Relaxed structures from a DFT study of these cases:
- pseudomorphic Nb on bare TiC(100)
- Nb (Im-3m)

They can include metastable forms and reference structures, such as a clean host or a free molecule. Learned potentials proposed many of the starting structures, and made any amorphous part.

Whole layers (C4NbTi4, net moment 0.8 μB), relaxed in r2SCAN+rVV10 with the first 4 atoms held:
9
Lattice="2.5421 -1.6947 0 1.6947 2.5421 0 0 0 28.5" pbc="T T F"
Ti 0 0 2
C 2.118 0.424 2
C 0 0 4.16
Ti 2.118 0.424 4.16
Ti 0 0 6.3
C 2.118 0.424 6.32
Ti 2.118 0.424 8.383
C 0 0 8.534
Nb 0 0 10.586

Whole layers (C4NbTi4, net moment 1 μB), relaxed in r2SCAN+rVV10 with the first 4 atoms held:
9
Lattice="2.5421 -1.6947 0 1.6947 2.5421 0 0 0 28.5" pbc="T T F"
Ti 0 0 2
C 2.118 0.424 2
C 0 0 4.16
Ti 2.118 0.424 4.16
Ti 0 0 6.278
C 2.118 0.424 6.315
Ti 2.118 0.424 8.36
C 0 0 8.721
Nb 2.118 0.424 10.902

Whole layers (C4NbTi4), relaxed in r2SCAN+rVV10 with the first 4 atoms held:
9
Lattice="2.5421 -1.6947 0 1.6947 2.5421 0 0 0 28.5" pbc="T T F"
Ti 0 0 2
C 2.118 0.424 2
C 0 0 4.16
Ti 2.118 0.424 4.16
C 2.118 0.423 6.32
Ti 1.694 2.542 6.268
Ti 2.118 0.423 8.388
C 1.694 2.541 8.856
Nb 2.965 1.694 10.617

Whole layers (C4NbTi4), relaxed in PBEsol with the first 4 atoms held:
9
Lattice="2.5421 -1.6947 0 1.6947 2.5421 0 0 0 28.5" pbc="T T F"
Ti 0 0 2
C 2.118 0.424 2
C 0 0 4.16
Ti 2.118 0.424 4.16
Ti 0 0 6.283
C 2.118 0.424 6.295
Ti 2.118 0.424 8.345
C 0 0 8.492
Nb 0 0 10.524

Whole layers (C4NbTi4), relaxed in rev-vdW-DF2 with the first 4 atoms held:
9
Lattice="2.5421 -1.6947 0 1.6947 2.5421 0 0 0 28.5" pbc="T T F"
Ti 0 0 2
C 2.118 0.424 2
C 0 0 4.16
Ti 2.118 0.424 4.16
Ti 0 0 6.301
C 2.118 0.424 6.315
Ti 2.118 0.424 8.38
C 0 0 8.53
Nb 0 0 10.585

Whole layers (C4NbTi4, net moment 0.2 μB), relaxed in RPBE with the first 4 atoms held:
9
Lattice="2.5421 -1.6947 0 1.6947 2.5421 0 0 0 28.5" pbc="T T F"
Ti 0 0 2
C 2.118 0.424 2
C 0 0 4.16
Ti 2.118 0.424 4.16
Ti 0 0 6.33
C 2.118 0.424 6.349
Ti 2.118 0.424 8.436
C 0 0 8.6
Nb 0 0 10.668

Whole layers (C4Nb2Ti4), relaxed in r2SCAN+rVV10 with the first 4 atoms held:
10
Lattice="2.5421 -1.6947 0 1.6947 2.5421 0 0 0 28.5" pbc="T T F"
Ti 0 0 2
C 2.118 0.424 2
C 0 0 4.16
Ti 2.118 0.424 4.16
Ti 0 0 6.292
C 2.118 0.424 6.323
Ti 2.118 0.424 8.382
C 0 0 8.545
Nb 0 0 10.679
Nb 2.118 0.424 12.731

Whole layers (C4Nb2Ti4), relaxed in r2SCAN+rVV10 with the first 4 atoms held:
10
Lattice="2.5421 -1.6947 0 1.6947 2.5421 0 0 0 28.5" pbc="T T F"
Ti 0 0 2
C 2.118 0.424 2
C 0 0 4.16
Ti 2.118 0.424 4.16
Ti 0.001 0.001 6.271
C 2.119 0.424 6.329
Ti 2.119 0.424 8.376
C 0.001 0.001 8.804
Nb 1.272 -0.847 10.692
Nb 0.848 1.271 12.711

Whole layers (C4Nb2Ti4, net moment 1.3 μB), relaxed in r2SCAN+rVV10 with the first 4 atoms held:
10
Lattice="2.5421 -1.6947 0 1.6947 2.5421 0 0 0 28.5" pbc="T T F"
Ti 0 0 2
C 2.118 0.424 2
C 0 0 4.16
Ti 2.118 0.424 4.16
Ti 0 0 6.279
C 2.118 0.424 6.327
Ti 2.118 0.424 8.364
C 0 0 8.598
Nb 2.118 0.424 11.148
Nb 0 0 12.923

Whole layers (C4Nb2Ti4), relaxed in r2SCAN+rVV10 with the first 4 atoms held:
10
Lattice="2.5421 -1.6947 0 1.6947 2.5421 0 0 0 28.5" pbc="T T F"
Ti 0 0 2
C 2.118 0.424 2
C 0 0 4.16
Ti 2.118 0.424 4.16
Ti 0.001 0 6.294
C 2.122 0.424 6.323
Ti 2.126 0.425 8.387
C 0.001 0 8.531
Nb 0.129 0.024 10.72
Nb 2.79 0.556 12.613

Whole layers (C4Nb2Ti4), relaxed in PBEsol with the first 4 atoms held:
10
Lattice="2.5421 -1.6947 0 1.6947 2.5421 0 0 0 28.5" pbc="T T F"
Ti 0 0 2
C 2.118 0.424 2
C 0 0 4.16
Ti 2.118 0.424 4.16
Ti 0.001 0 6.276
C 2.123 0.424 6.298
Ti 2.125 0.425 8.351
C 0.002 0 8.487
Nb 0.135 0.027 10.653
Nb 2.782 0.556 12.515

Whole layers (C4Nb2Ti4), relaxed in rev-vdW-DF2 with the first 4 atoms held:
10
Lattice="2.5421 -1.6947 0 1.6947 2.5421 0 0 0 28.5" pbc="T T F"
Ti 0 0 2
C 2.118 0.424 2
C 0 0 4.16
Ti 2.118 0.424 4.16
Ti 0.001 0 6.294
C 2.123 0.425 6.318
Ti 2.127 0.425 8.386
C 0.002 0 8.527
Nb 0.132 0.027 10.712
Nb 2.781 0.556 12.611

Whole layers (C4Nb2Ti4), relaxed in RPBE with the first 4 atoms held:
10
Lattice="2.5421 -1.6947 0 1.6947 2.5421 0 0 0 28.5" pbc="T T F"
Ti 0 0 2
C 2.118 0.424 2
C 0 0 4.16
Ti 2.118 0.424 4.16
Ti 0.001 0 6.322
C 2.122 0.424 6.352
Ti 2.126 0.425 8.443
C 0.002 0 8.601
Nb 0.114 0.023 10.806
Nb 2.747 0.55 12.752

Whole layers (C4Nb3Ti4), relaxed in r2SCAN+rVV10 with the first 4 atoms held:
11
Lattice="2.5421 -1.6947 0 1.6947 2.5421 0 0 0 28.5" pbc="T T F"
Ti 0 0 2
C 2.118 0.424 2
C 0 0 4.16
Ti 2.118 0.424 4.16
Ti 0 0 6.288
C 2.118 0.424 6.324
Ti 2.118 0.424 8.384
C 0 0 8.541
Nb 0 0 10.691
Nb 2.118 0.424 12.497
Nb 0 0 14.176

Whole layers (C4Nb3Ti4), relaxed in r2SCAN+rVV10 with the first 4 atoms held:
11
Lattice="2.5421 -1.6947 0 1.6947 2.5421 0 0 0 28.5" pbc="T T F"
Ti 0 0 2
C 2.118 0.424 2
C 0 0 4.16
Ti 2.118 0.424 4.16
C 2.119 0.423 6.322
Ti 1.694 2.542 6.294
Ti 2.118 0.423 8.386
C 0.001 0 8.537
Nb 4.208 0.841 10.679
Nb 1.743 0.348 12.672
Nb 3.392 0.677 14.47

Whole layers (C4Nb3Ti4), relaxed in r2SCAN+rVV10 with the first 4 atoms held:
11
Lattice="2.5421 -1.6947 0 1.6947 2.5421 0 0 0 28.5" pbc="T T F"
Ti 0 0 2
C 2.118 0.424 2
C 0 0 4.16
Ti 2.118 0.424 4.16
Ti 0.001 0.001 6.275
C 2.119 0.424 6.324
Ti 2.124 0.431 8.372
C 0.002 0.003 8.759
Nb 2.951 1.673 10.691
Nb 0.644 0.966 12.709
Nb 2.518 1.024 14.514

Whole layers (C4Nb3Ti4), relaxed in r2SCAN+rVV10 with the first 4 atoms held:
11
Lattice="2.5421 -1.6947 0 1.6947 2.5421 0 0 0 28.5" pbc="T T F"
Ti 0 0 2
C 2.118 0.424 2
C 0 0 4.16
Ti 2.118 0.424 4.16
Ti 0.001 0 6.294
C 2.119 0.424 6.322
Ti 2.12 0.424 8.386
C 0 0 8.537
Nb 0.031 0.005 10.678
Nb 2.497 0.497 12.671
Nb 0.85 0.167 14.469

Whole layers (C4Nb3Ti4), relaxed in PBEsol with the first 4 atoms held:
11
Lattice="2.5421 -1.6947 0 1.6947 2.5421 0 0 0 28.5" pbc="T T F"
Ti 0 0 2
C 2.118 0.424 2
C 0 0 4.16
Ti 2.118 0.424 4.16
C 2.119 0.423 6.298
Ti 1.695 2.542 6.277
Ti 2.12 0.423 8.35
C 0.001 0 8.492
Nb 4.213 0.841 10.621
Nb 1.785 0.355 12.524
Nb 3.498 0.697 14.263

Whole layers (C4Nb3Ti4), relaxed in rev-vdW-DF2 with the first 4 atoms held:
11
Lattice="2.5421 -1.6947 0 1.6947 2.5421 0 0 0 28.5" pbc="T T F"
Ti 0 0 2
C 2.118 0.424 2
C 0 0 4.16
Ti 2.118 0.424 4.16
Ti 2.541 -1.694 6.295
C 2.117 0.425 6.317
Ti 2.116 0.425 8.386
C 2.541 -1.693 8.532
Nb 4.204 0.845 10.676
Nb 1.743 0.355 12.664
Nb 3.406 0.689 14.464

Whole layers (C4Nb3Ti4), relaxed in RPBE with the first 4 atoms held:
11
Lattice="2.5421 -1.6947 0 1.6947 2.5421 0 0 0 28.5" pbc="T T F"
Ti 0 0 2
C 2.118 0.424 2
C 0 0 4.16
Ti 2.118 0.424 4.16
Ti 4.236 0.847 6.323
C 2.118 0.424 6.351
Ti 2.117 0.424 8.442
C 0 0 8.607
Nb 4.208 0.842 10.764
Nb 1.742 0.348 12.86
Nb 3.367 0.672 14.721
